Relaxed structures: amorphous SiO2/HfO2 with an oxide layer of 75% Ta and 25% Te

Each slab has the added oxide between SiO2 below and HfO2 above. Learned potentials melted, quenched and relaxed it. DFT then relaxed only its middle, for up to 12 steps.

A slab (Hf24O115Si24Ta6Te2), relaxed in r2SCAN:
171
Lattice="10.5 0 0 0 10.5 0 0 0 30" pbc="T T F"
O 2.996 5.014 5.181
O 5.246 6.572 5.521
O 5.366 3.873 5.581
Si 4.455 5.193 5.883
O 0.257 4.085 6.145
O 7.318 8.254 6.116
Si 1.819 4.564 6.248
O 7.016 1.911 6.32
O 10.146 8.079 6.47
Si 5.887 7.631 6.606
O 3.101 0.407 6.702
Si 5.922 2.995 6.841
O 2.465 3.141 6.769
O 1.563 6.036 6.912
O 4.772 8.794 6.859
Si 8.675 8.676 6.954
O 8.685 10.321 7.002
O 2.119 8.527 7.288
Si 8.118 1.306 7.354
Si 3.167 1.871 7.45
Si 0.922 7.451 7.351
Si 3.418 9.474 7.435
O 9.255 2.443 7.465
O 4.248 5.209 7.541
O 4.739 2.2 7.598
Si 10.026 3.853 7.598
O 6.521 4.073 7.932
O 9.201 5.213 7.999
O 6.17 6.789 7.979
O 8.483 7.932 8.379
Si 5.619 5.339 8.452
O 7.323 1.287 8.769
O 0.644 3.569 8.752
O 0.328 7.123 8.844
O 2.486 1.594 8.905
Si 9.276 6.598 8.898
O 3.622 9.763 9.037
Si 2.62 0.258 9.851
O 5.472 5.587 10.042
O 1.136 10.142 10.11
Si 7.37 0.679 10.245
O 8.923 0.162 10.359
Si 0.873 3.38 10.38
O 8.71 6.244 10.367
O 6.173 10.084 10.37
O 4.429 8.052 10.707
Si 10.42 0.351 10.948
O 0.447 1.894 10.946
O 2.405 3.75 10.865
O 10.257 4.297 11.096
Si 4.793 9.613 11.125
O 3.567 0.236 11.179
O 7.097 1.899 11.237
Si 5.02 6.631 11.244
Si 9.006 5.191 11.579
O 5.022 3.423 11.892
O 7.652 4.346 11.93
Si 3.534 4.137 12.039
O 3.872 5.745 11.989
Si 6.606 3.102 12.181
O 6.246 7.131 12.247
O 10.331 10.15 12.411
O 5.184 9.497 12.698
O 9.582 6.014 12.837
O 7.77 9.416 12.826
Si 6.415 8.539 13.102
O 2.849 3.754 13.45
Si 9.239 9.642 13.502
O 6.811 2.499 13.677
O 9.489 8.224 14.2
Si 9.867 6.659 14.28
Te 1.727 2.584 14.645
O 9.352 0.251 14.69
O 6.254 8.241 14.679
O 0.921 6.771 14.78
O 0.06 3.667 14.98
O 5.138 3.923 15.132
O 5.043 0.803 15.233
O 8.943 5.859 15.349
Ta 6.252 2.248 15.471
O 2.255 1.056 15.868
O 2.494 3.562 16.053
O 7.745 3.636 16.139
O 2.723 8.727 16.153
O 7.487 1.171 16.441
Ta 9.436 4.238 16.39
O 3.025 5.997 16.535
Ta 1.689 7.181 16.48
Te 6.808 7.878 16.463
Hf 3.709 10.438 16.459
Ta 9.218 0.345 16.588
Ta 4.19 4.342 16.642
O 8.083 9.18 16.707
O 10.033 2.131 17.039
O 0.076 9.512 17.03
O 0.251 5.75 17.091
O 5.088 2.55 17.172
O 5.432 5.691 17.206
O 5.423 9.08 17.152
O 1.476 7.521 18.538
O 3.891 0.126 18.578
O 9.243 4.2 18.581
O 9.162 0.386 18.759
O 3.988 4.136 18.777
O 6.658 7.627 18.84
O 1.254 0.563 18.895
O 1.256 3.963 18.918
O 6.36 0.482 19.009
O 6.543 4.042 19.003
O 9.45 7.509 18.959
O 4.208 7.593 19.034
Hf 0.146 9.26 19.03
Hf 0.18 2.259 19.068
Hf 0.174 5.78 19.102
Hf 5.488 2.355 19.171
Hf 5.455 5.827 19.209
Ta 5.426 9.233 19.211
Hf 2.708 0.501 20.328
Hf 8.051 4.053 20.344
Hf 7.96 0.502 20.387
Hf 2.703 4.011 20.37
Hf 2.765 7.509 20.381
Hf 8.086 7.537 20.398
O 1.653 5.833 20.545
O 1.653 9.202 20.524
O 1.669 2.246 20.649
O 6.961 2.275 20.643
O 6.955 5.838 20.628
O 6.841 9.235 20.636
O 4.167 2.219 20.696
O 9.448 2.307 20.695
O 4.16 5.723 20.843
O 9.448 5.687 20.815
O 9.406 9.329 20.813
O 4.225 9.389 20.803
O 3.045 0.534 22.485
O 8.296 0.535 22.474
O 3.046 4.013 22.483
O 8.297 4.012 22.475
O 3.058 7.523 22.48
O 8.309 7.523 22.47
O 0.326 0.525 22.681
O 5.574 0.525 22.68
O 0.326 4.018 22.681
O 5.575 4.018 22.68
O 0.337 7.521 22.671
O 5.585 7.522 22.668
Hf 4.458 2.272 22.971
Hf 9.709 2.271 22.964
Hf 4.47 5.771 22.962
Hf 9.722 5.769 22.957
Hf 4.469 9.273 22.964
Hf 9.722 9.272 22.956
Hf 1.8 0.523 24.072
Hf 7.053 0.524 24.063
Hf 1.801 4.018 24.07
Hf 7.053 4.018 24.064
Hf 1.807 7.52 24.064
Hf 7.059 7.521 24.056
O 8.346 2.273 24.443
O 3.104 5.771 24.434
O 8.354 5.77 24.426
O 3.103 9.274 24.436
O 8.354 9.275 24.425
O 0.652 2.271 24.494
O 3.095 2.274 24.452
O 5.904 2.273 24.492
O 0.663 5.774 24.488
O 5.914 5.776 24.484
O 0.662 9.268 24.487
O 5.915 9.269 24.486

A slab (Hf24O115Si24Ta6Te2), relaxed in r2SCAN:
171
Lattice="10.5 0 0 0 10.5 0 0 0 30" pbc="T T F"
O 10.183 8.895 5.229
O 0.717 1.18 5.452
O 9.416 6.224 5.5
O 10.373 3.712 5.577
O 7.665 4.291 5.849
O 4.187 0.811 5.947
Si 0.645 10.102 5.924
O 5.076 3.48 5.992
Si 9.2 7.764 5.995
O 7.568 8.087 6.048
O 2.51 2.918 6.128
O 2.205 9.547 6.079
Si 9.216 4.729 6.153
Si 0.905 2.618 6.254
O 4.89 8.663 6.402
Si 3.995 2.358 6.521
Si 6.223 4.49 6.597
O 5.842 6.102 6.559
Si 3.746 9.859 6.62
Si 6.169 7.696 6.857
O 10.27 10.38 7.257
O 9.73 7.758 7.529
O 9.373 4.705 7.784
O 0.59 2.769 7.874
O 4.166 2.169 8.141
O 6.368 3.982 8.125
O 3.679 10.112 8.24
Si 9.988 9.17 8.271
O 6.127 0.39 8.422
O 8.255 1.76 8.395
O 6.428 7.874 8.481
Si 10.389 3.931 8.796
Si 4.596 0.791 8.903
O 0.977 9.071 8.891
O 8.571 9.499 8.948
Si 7.655 0.354 9.024
O 0.967 4.839 9.55
Si 6.219 4.381 9.681
Si 8.315 2.381 9.938
O 9.728 3.125 10.043
Si 5.981 7.406 9.955
O 4.737 3.945 10.089
O 6.581 5.908 10.07
O 4.387 7.227 10.194
O 4.536 1.244 10.454
O 7.247 3.438 10.472
Si 1.377 8.956 10.492
O 7.928 0.914 10.569
O 2.412 2.797 10.665
Si 4.03 2.746 10.925
Si 1.623 4.199 10.893
O 2 7.525 10.94
O 6.466 8.609 10.967
O 2.453 10.063 10.995
O 2.833 5.186 11.225
Si 3.355 6.697 11.325
O 0.124 9.247 11.53
O 0.634 4.15 12.148
Si 6.005 9.305 12.392
O 4.422 3.031 12.465
O 4.403 9.255 12.478
Si 2.959 9.893 12.537
O 6.375 0.351 12.677
O 7.505 5.872 12.767
O 4.109 6.483 12.783
O 9.149 7.942 13.259
O 2.025 8.759 13.336
O 2.745 0.753 13.357
Ta 0.153 9.011 13.444
O 7.487 2.757 13.502
O 6.608 8.371 13.549
Te 3.921 4.615 13.636
Si 7.733 7.223 13.607
Si 0.525 4.343 13.759
Si 6.973 1.275 13.867
O 5.662 4.626 14.172
O 9.505 4.566 14.169
O 1.461 5.598 14.183
O 0.209 0.181 14.275
Ta 7.605 4.556 14.264
O 0.949 2.891 14.393
O 8.214 0.423 14.462
Ta 1.978 1.399 14.996
O 5.886 1.438 15.093
O 7.858 6.601 15.084
O 3.322 2.655 15.389
O 0.294 8.086 15.435
O 3.753 5.462 15.789
Hf 2.157 6.686 15.806
Ta 9.431 0.812 15.896
O 3.409 8.261 15.877
O 3.222 0.308 16.062
O 7.415 4.404 16.124
O 8.887 2.438 16.401
Ta 4.67 1.682 16.483
O 0.799 0.972 16.566
O 0.341 5.735 16.611
Te 9.545 7.132 16.642
O 8.774 10.122 17.115
O 4.924 3.316 17.341
Ta 3.78 9.213 17.438
O 5.041 0.188 17.607
Hf 4.333 5.218 17.716
Hf 7.945 3.655 17.833
O 2.545 6.552 17.769
O 7.064 1.868 18.398
O 6.339 5.333 18.397
O 10.352 7.34 18.41
O 2.253 9.482 18.43
O 4.975 8.136 18.457
O 2.653 1.786 18.581
O 9.691 4.407 18.654
Hf 1.091 0.6 18.839
O 9.789 1.66 18.771
O 2.901 4.462 18.865
Hf 1.048 5.502 18.926
Hf 8.274 0.084 19.08
O 7.949 8.525 19.183
O 10.099 9.768 19.781
O 6.369 10.285 19.964
O 7.77 3.681 20.132
Hf 6.177 8.301 20.094
Hf 2.927 2.874 20.222
O 4.985 3.692 20.19
Hf 9.669 7.875 20.242
Hf 6.218 1.943 20.279
Hf 9.83 2.955 20.305
O 1.061 3.977 20.367
Hf 6.355 5.14 20.378
O 0.765 6.63 20.594
O 1.105 1.482 20.693
O 5.002 6.622 20.687
O 8.196 1.318 20.811
O 4.367 1.384 20.807
O 7.9 6.652 20.766
O 2.797 2.713 22.403
O 6.296 2.71 22.404
O 9.802 2.715 22.405
O 2.795 7.962 22.402
O 6.299 7.959 22.4
O 9.807 7.965 22.403
O 2.798 0.185 22.603
O 6.296 0.183 22.597
O 9.799 0.185 22.602
O 2.793 5.435 22.6
O 6.295 5.433 22.597
O 9.797 5.435 22.596
Hf 1.048 1.3 22.89
Hf 4.546 1.299 22.888
Hf 8.046 1.297 22.889
Hf 4.544 6.547 22.882
Hf 8.045 6.547 22.884
Hf 1.046 6.552 22.886
Hf 2.792 3.962 23.989
Hf 6.293 3.961 23.988
Hf 9.796 3.964 23.989
Hf 2.797 9.211 23.989
Hf 6.296 9.209 23.986
Hf 9.799 9.213 23.991
O 1.046 2.671 24.362
O 4.545 2.666 24.362
O 8.042 2.666 24.36
O 1.042 5.113 24.415
O 4.545 5.107 24.41
O 8.044 5.108 24.411
O 1.046 7.919 24.362
O 4.548 7.914 24.355
O 8.047 7.916 24.355
O 1.048 10.361 24.419
O 4.548 10.356 24.413
O 8.045 10.357 24.414

A slab (Hf24O115Si24Ta6Te2), relaxed in r2SCAN:
171
Lattice="10.5 0 0 0 10.5 0 0 0 30" pbc="T T F"
O 1.71 0.561 5.326
O 2.025 3.406 5.453
O 2.77 6.049 5.715
O 9.518 6.581 5.705
O 8.828 3.955 5.764
O 4.935 7.755 5.828
O 2.35 8.626 5.833
O 10.242 9.147 5.799
Si 1.447 2 6.046
O 10.325 1.927 6.169
Si 1.227 9.735 6.169
O 7.623 1.511 6.274
Si 3.375 7.465 6.284
Si 2.111 4.739 6.429
O 7.717 8.217 6.38
Si 8.882 2.516 6.541
Si 9.522 5.212 6.548
Si 9.323 7.994 6.487
Si 6.15 8.318 6.8
O 0.576 4.932 6.928
O 5.924 9.937 6.892
Si 6.875 0.625 7.44
O 2.175 1.933 7.504
O 3.033 4.495 7.725
O 1.116 10.161 7.758
O 8.635 5.38 7.915
O 3.365 7.484 7.909
O 9.944 7.774 7.994
O 8.842 2.826 8.139
O 5.944 7.46 8.18
O 8.086 10.448 8.285
O 5.98 1.523 8.432
Si 1.67 0.915 8.656
Si 8.258 4.146 8.891
Si 4.543 7.228 8.998
O 6.67 3.954 9.114
Si 3.347 4.41 9.291
Si 5.781 2.695 9.527
O 4.237 3.103 9.547
Si 0.012 8.081 9.506
O 2.916 0.446 9.58
O 0.698 1.788 9.621
O 4.211 5.754 9.639
Si 8.327 9.886 9.815
O 1.591 7.941 9.899
O 9.91 9.538 9.903
O 4.199 8.335 10.135
O 2.01 4.105 10.192
O 7.422 8.551 10.222
O 8.935 4.435 10.31
O 9.867 7.074 10.6
Si 1.282 2.764 10.802
O 7.981 0.458 10.956
O 6.232 2.325 11.005
Si 2.789 8.219 10.981
Si 3.055 0.517 11.21
O 2.272 1.846 11.704
Si 6.907 8.057 11.712
O 2.438 9.609 11.725
O 4.524 0.595 11.807
O 0.103 3.168 11.803
Si 9.335 4.154 11.831
O 5.772 6.895 11.827
Ta 6.408 0.738 12.062
O 3.124 7.101 12.129
Si 9.684 7.109 12.198
O 8.167 7.478 12.543
O 6.386 9.362 12.467
O 9.926 5.524 12.57
O 8.118 3.66 12.724
Si 4.525 6.67 12.869
O 0.151 8.066 13.085
O 4.435 5.108 13.334
O 6.882 1.304 13.714
O 4.784 7.652 14.177
O 1.229 10.414 14.267
Hf 7.859 2.863 14.5
O 10.023 3.339 14.604
Te 0.2 5.02 14.836
O 3.062 2.529 14.859
O 6.007 3.52 14.878
Te 0.013 9.034 14.859
Ta 4.244 4.056 14.967
O 9.071 5.845 15.257
O 8.886 1.244 15.424
O 3.032 5.467 15.424
O 1.078 7.631 15.481
Ta 1.992 1.076 15.614
Si 5.338 7.613 15.703
O 6.245 6.296 15.843
O 3.398 0.18 16.404
O 8.218 3.581 16.539
O 5.883 8.975 16.503
O 0.842 2.139 16.616
O 4.013 7.577 16.703
O 0.76 9.97 16.691
O 0.723 5.025 16.816
Hf 2.211 6.608 16.751
Hf 7.899 5.91 16.904
O 8.192 7.825 16.911
Ta 9.282 2.028 17.031
O 4.534 4.13 16.964
Hf 4.08 9.385 17.844
O 7.946 0.918 17.879
Hf 7.518 9.409 17.885
O 2.133 8.245 18.16
O 10.351 0.975 18.499
O 6.198 5.788 18.499
O 2.48 5.681 18.613
O 9.479 6.061 18.561
O 5.7 10.343 18.643
O 9.509 9.025 18.749
Ta 0.792 9.741 18.69
O 9.396 3.323 18.797
Ta 4.724 4.376 18.772
O 2.606 0.131 18.855
Hf 0.478 4.654 18.905
O 3.375 3.143 19.221
O 6.036 3.136 19.283
O 4.317 8.116 19.617
O 7.366 8.359 19.631
Hf 6.127 1.3 19.958
Hf 2.528 7.16 20.037
Hf 6.069 6.943 20.142
Hf 9.394 7.351 20.076
Hf 2.526 1.672 20.18
Hf 9.742 1.883 20.165
O 0.945 3.084 20.208
O 0.865 8.373 20.228
O 4.375 5.635 20.504
O 0.709 5.869 20.545
O 0.776 0.497 20.637
O 7.938 0.823 20.624
O 4.337 0.846 20.712
O 7.852 6.058 20.711
O 2.58 1.806 22.267
O 6.08 1.813 22.273
O 9.574 1.81 22.261
O 2.589 7.054 22.263
O 6.095 7.061 22.267
O 9.579 7.056 22.258
O 2.585 4.527 22.463
O 6.084 4.534 22.47
O 9.584 4.528 22.459
O 2.587 9.779 22.455
O 6.085 9.783 22.462
O 9.582 9.782 22.451
Hf 0.833 0.394 22.74
Hf 7.833 0.402 22.747
Hf 0.834 5.641 22.744
Hf 7.837 5.649 22.748
Hf 4.335 0.398 22.753
Hf 4.335 5.645 22.752
Hf 2.586 8.308 23.845
Hf 9.585 8.31 23.841
Hf 2.581 3.056 23.855
Hf 6.082 3.063 23.859
Hf 9.58 3.057 23.851
Hf 6.09 8.311 23.851
O 0.825 1.76 24.216
O 4.328 1.763 24.229
O 7.833 1.768 24.225
O 0.835 7.013 24.211
O 4.34 7.014 24.221
O 7.845 7.017 24.224
O 0.832 4.204 24.279
O 4.329 4.207 24.283
O 7.834 4.211 24.28
O 0.836 9.455 24.266
O 4.335 9.455 24.275
O 7.838 9.461 24.273

A slab (Hf24O115Si24Ta6Te2), relaxed in r2SCAN:
171
Lattice="10.5 0 0 0 10.5 0 0 0 30" pbc="T T F"
O 8.546 9.016 5.188
O 9.991 1.163 5.385
O 8.214 6.169 5.418
O 1.482 3.083 5.813
O 9.409 3.753 5.831
Si 9.007 10.452 5.94
O 6.736 4.058 6.014
Si 7.879 7.685 5.952
O 2.165 5.665 6.097
O 6.249 7.796 6.107
O 7.59 0.715 6.156
Si 10.462 2.546 6.174
Si 8.198 4.75 6.261
O 4.088 3.887 6.434
O 3.49 7.952 6.4
Si 2.477 4.132 6.581
O 5.176 10.099 6.623
Si 4.969 8.501 6.845
Si 2.273 7.023 6.995
O 0.841 7.789 7.044
Si 5.566 3.624 7.062
Si 6.334 0.602 7.175
O 9.816 9.944 7.265
O 5.664 2.043 7.375
O 8.616 7.689 7.389
O 10.492 2.224 7.757
Si 10.016 8.405 7.766
O 8.33 4.993 7.878
O 2.137 4.033 8.166
O 4.992 8.235 8.434
O 6.987 0.029 8.54
O 5.89 4.426 8.461
O 2.608 6.528 8.52
Si 7.31 4.896 9.142
Si 10.477 1.707 9.346
Si 2.349 5.127 9.327
O 10.236 8.203 9.347
O 1.395 0.927 9.534
O 9.255 0.665 9.607
O 2.644 9.16 9.611
Si 4.169 8.599 9.749
Si 7.765 0.108 9.907
O 7.344 6.341 9.904
O 0.915 5.244 10.037
O 7.707 3.683 10.118
O 7.62 9.084 10.406
O 3.424 4.667 10.476
Si 1.848 10.259 10.538
O 4.957 9.774 10.581
O 10.437 2.681 10.687
O 4.234 7.282 10.673
O 7.032 1.171 10.849
Si 7.597 7.563 10.966
Si 10.409 8.208 10.957
Si 7.203 2.704 11.314
O 0.527 9.666 11.293
Si 0.728 5.608 11.601
O 0.971 7.204 11.636
O 9.071 7.583 11.631
O 2.86 0.193 11.743
O 5.852 3.203 11.987
O 9.863 4.876 12.035
Si 4.363 10.12 12.05
Si 9.885 3.237 12.147
Si 3.407 4.673 12.124
O 6.481 7.363 12.119
Si 4.868 7.259 12.163
O 8.39 2.701 12.405
O 1.897 5.042 12.537
O 4.391 5.829 12.759
O 5.165 0.712 12.906
O 3.557 3.228 12.874
O 4.343 8.666 12.854
O 0.121 2.884 13.55
Te 5.062 2.453 13.726
Te 2.602 10.274 14.778
O 3.808 1.585 15.004
O 1.236 8.765 15.123
O 1.129 0.881 15.198
O 2.084 4.019 15.225
O 10.27 5.35 15.177
Ta 0.097 3.564 15.378
O 9.159 8.212 15.803
O 8.742 0.31 15.994
O 6.221 0.911 16.012
O 8.85 2.929 16.07
Hf 0.383 7.063 16.182
Hf 0.012 10.1 16.33
O 3.309 10.062 16.512
O 4.486 4.853 16.658
O 6.878 6.118 16.845
Ta 7.734 1.565 16.901
Ta 2.729 4.345 16.918
Hf 4.509 1.121 17.089
O 0.766 3.348 17.213
O 1.842 6.096 17.248
Ta 8.04 7.548 17.184
O 6.128 2.857 17.446
O 6.783 8.986 17.418
O 3.257 2.609 17.61
O 9.635 6.5 17.65
O 0.624 8.631 17.612
O 0.549 0.688 17.909
Ta 6.105 4.691 17.921
O 8.016 0.821 18.679
O 5.333 0.308 18.761
O 7.735 4.461 18.846
Hf 1.36 2.284 18.936
O 8.297 8.168 19.041
O 2.782 0.694 19.083
O 2.252 4.366 19.088
O 2.834 7.927 19.055
Hf 1.437 9.61 19.242
Hf 1.488 6.356 19.334
O 4.998 5.066 19.356
Ta 6.58 9.364 19.358
O 5.703 7.731 19.533
O 10.096 2.738 19.863
O 0.549 7.992 20.2
O 10.292 5.679 20.309
O 0.228 0.164 20.409
Hf 8.992 0.997 20.513
Hf 8.804 4.267 20.49
Hf 4.102 0.831 20.604
O 4.984 2.581 20.577
Hf 3.735 4.09 20.604
Hf 4.019 7.981 20.634
Hf 9.207 7.488 20.673
O 7.912 9.646 20.938
O 5.276 9.678 20.93
O 2.426 2.513 20.961
O 2.814 6.128 20.988
O 7.858 2.582 21.146
O 7.859 6.05 21.127
O 2.71 9.555 21.07
O 3.769 0.821 22.711
O 9.022 0.823 22.72
O 3.768 4.325 22.713
O 9.018 4.326 22.72
O 3.77 7.823 22.711
O 9.021 7.822 22.718
O 1.242 0.828 22.91
O 6.494 0.83 22.91
O 1.24 4.328 22.908
O 6.493 4.329 22.911
O 1.243 7.827 22.91
O 6.494 7.829 22.912
Hf 2.356 2.579 23.195
Hf 7.608 2.579 23.202
Hf 2.357 6.078 23.196
Hf 7.609 6.079 23.204
Hf 2.358 9.578 23.196
Hf 7.609 9.579 23.203
Hf 5.021 0.827 24.296
Hf 10.274 0.827 24.303
Hf 5.021 4.327 24.297
Hf 10.274 4.327 24.302
Hf 5.021 7.828 24.297
Hf 10.273 7.827 24.302
O 0.919 2.579 24.724
O 3.726 2.576 24.666
O 6.167 2.578 24.724
O 8.978 2.579 24.675
O 0.921 6.077 24.722
O 3.728 6.079 24.667
O 6.168 6.077 24.725
O 8.979 6.079 24.678
O 0.92 9.579 24.722
O 3.728 9.575 24.669
O 6.168 9.58 24.724
O 8.98 9.575 24.677

A slab (Hf24O115Si24Ta6Te2), relaxed in r2SCAN:
171
Lattice="10.5 0 0 0 10.5 0 0 0 30" pbc="T T F"
O 1.194 2.421 5.266
O 9.444 0.815 5.625
O 1.853 4.984 5.648
O 3.773 2.955 5.691
O 1.628 7.661 5.743
O 5.391 8.342 5.899
O 7.312 9.922 5.924
O 5.031 0.62 6.039
Si 2.246 3.444 5.983
O 3.962 6.274 5.969
O 1.341 10.381 6.044
Si 0.433 1.247 6.087
O 9.752 8.802 6.214
Si 2.404 6.354 6.338
O 6.418 5.698 6.47
Si 0.856 8.887 6.482
Si 5.823 9.786 6.513
Si 8.786 10.09 6.477
Si 4.861 2.137 6.598
O 6.269 3.005 6.61
Si 5.295 6.881 6.613
Si 6.443 4.4 7.462
O 0.125 1.775 7.591
O 2.088 3.343 7.582
O 2.34 6.485 7.967
O 4.353 1.982 8.149
O 1.108 8.76 8.079
O 5.719 9.681 8.142
O 8.699 10.322 8.092
O 5.27 7.155 8.215
O 5.158 4.375 8.458
O 7.704 4.504 8.493
Si 0.986 2.712 8.571
Si 1.553 7.498 8.981
Si 5.941 8.342 9.07
O 0.121 3.906 9.218
Si 4.43 3.177 9.269
O 7.552 8.263 9.315
O 0.29 6.62 9.462
Si 8.448 9.627 9.523
O 1.254 1.739 9.851
O 3.046 3.8 9.862
Si 7.81 4.517 10.131
O 9.909 9.297 10.145
Si 0.103 5.196 10.178
O 2.442 7.827 10.286
O 5.15 8.501 10.421
O 7.683 0.03 10.669
O 5.133 2.702 10.665
O 9.092 5.289 10.726
O 7.673 3.045 10.86
O 6.436 5.061 10.868
O 1.258 4.957 11.311
Si 0.932 1.766 11.441
Si 2.606 4.031 11.403
Si 6.24 3.538 11.532
Si 10.3 9.427 11.708
O 0.759 0.23 11.909
Si 2.306 8.022 11.898
O 10.156 2.57 12.04
Si 5.014 8.562 12.005
O 2.223 2.587 12.084
O 0.76 8.262 12.211
O 3.777 4.719 12.261
O 3.484 9.104 12.29
Si 7.607 10.202 12.284
O 8.923 9.246 12.524
O 5.133 7.068 12.617
O 6.179 9.48 12.592
O 2.568 6.812 12.926
O 6.067 3.578 13.129
Si 3.983 6.062 13.172
O 7.757 0.809 13.413
Te 10.423 3.381 13.855
O 8.608 3.391 14.18
O 0.541 1.548 14.348
O 7.181 5.738 14.62
O 4.258 5.786 14.697
Te 1.864 0.35 15.013
Ta 6.713 3.818 14.953
O 9.824 7.046 14.969
O 7.595 9.079 15.008
O 0.864 9.284 15.028
O 6.392 1.959 15.221
Ta 8.03 7.271 15.266
Ta 7.588 0.529 15.406
O 1.97 5.866 15.749
O 0.132 3.65 15.932
Ta 1.012 7.439 16.031
O 9.105 1.309 16.189
O 5.282 4.15 16.181
Ta 3.639 5.098 16.489
O 1.788 0.701 16.824
O 7.754 3.726 16.77
O 6.777 0.167 17.043
O 7.744 7.078 17.046
O 2.391 8.216 17.08
Ta 9.476 2.982 17.171
O 2.708 3.655 17.215
O 0.167 7.083 17.585
O 3.916 5.98 18.094
O 9.353 4.499 18.495
O 0.375 2.24 18.597
O 8.365 1.992 18.725
Hf 1.585 0.396 18.812
O 5.752 9.028 18.834
O 8.275 9.24 18.838
O 0.431 9.257 18.818
O 5.884 2.245 18.862
O 6.361 5.607 18.905
Hf 7.164 7.538 18.899
Hf 6.991 0.344 19.009
Hf 1.8 7.618 18.953
Hf 1.916 3.688 19.071
Hf 7.255 3.814 19.065
O 1.3 5.579 19.223
O 2.9 9.543 19.44
O 2.877 1.794 19.517
O 3.481 4.084 20.244
Hf 9.982 5.507 20.242
Hf 4.707 5.697 20.166
O 8.672 7.111 20.156
O 3.392 7.235 20.31
Hf 9.643 9.116 20.326
Hf 9.618 2.082 20.409
Hf 4.605 2.298 20.364
Hf 4.526 8.963 20.375
O 5.54 0.38 20.7
O 8.439 0.397 20.66
O 0.554 0.473 20.716
O 8.514 3.855 20.673
O 0.613 3.706 20.793
O 5.892 3.914 20.795
O 5.918 7.374 20.784
O 0.572 7.483 20.765
O 4.689 2.129 22.447
O 9.94 2.13 22.445
O 4.688 5.631 22.446
O 9.938 5.632 22.444
O 4.688 9.129 22.444
O 9.939 9.132 22.444
O 1.967 2.123 22.641
O 7.217 2.124 22.642
O 1.967 5.621 22.641
O 7.217 5.622 22.643
O 1.967 9.123 22.641
O 7.217 9.123 22.64
Hf 0.854 0.373 22.93
Hf 6.104 0.372 22.929
Hf 0.854 3.873 22.929
Hf 6.104 3.874 22.93
Hf 0.855 7.373 22.927
Hf 6.104 7.373 22.929
Hf 3.44 2.122 24.031
Hf 8.691 2.123 24.031
Hf 3.439 5.622 24.03
Hf 8.691 5.623 24.029
Hf 3.44 9.121 24.029
Hf 8.69 9.123 24.03
O 4.736 0.374 24.401
O 9.986 0.378 24.403
O 4.735 3.877 24.402
O 9.986 3.878 24.399
O 4.735 7.377 24.402
O 9.986 7.378 24.4
O 2.295 0.372 24.455
O 7.545 0.373 24.454
O 2.294 3.872 24.456
O 7.545 3.873 24.458
O 2.295 7.371 24.453
O 7.545 7.373 24.455
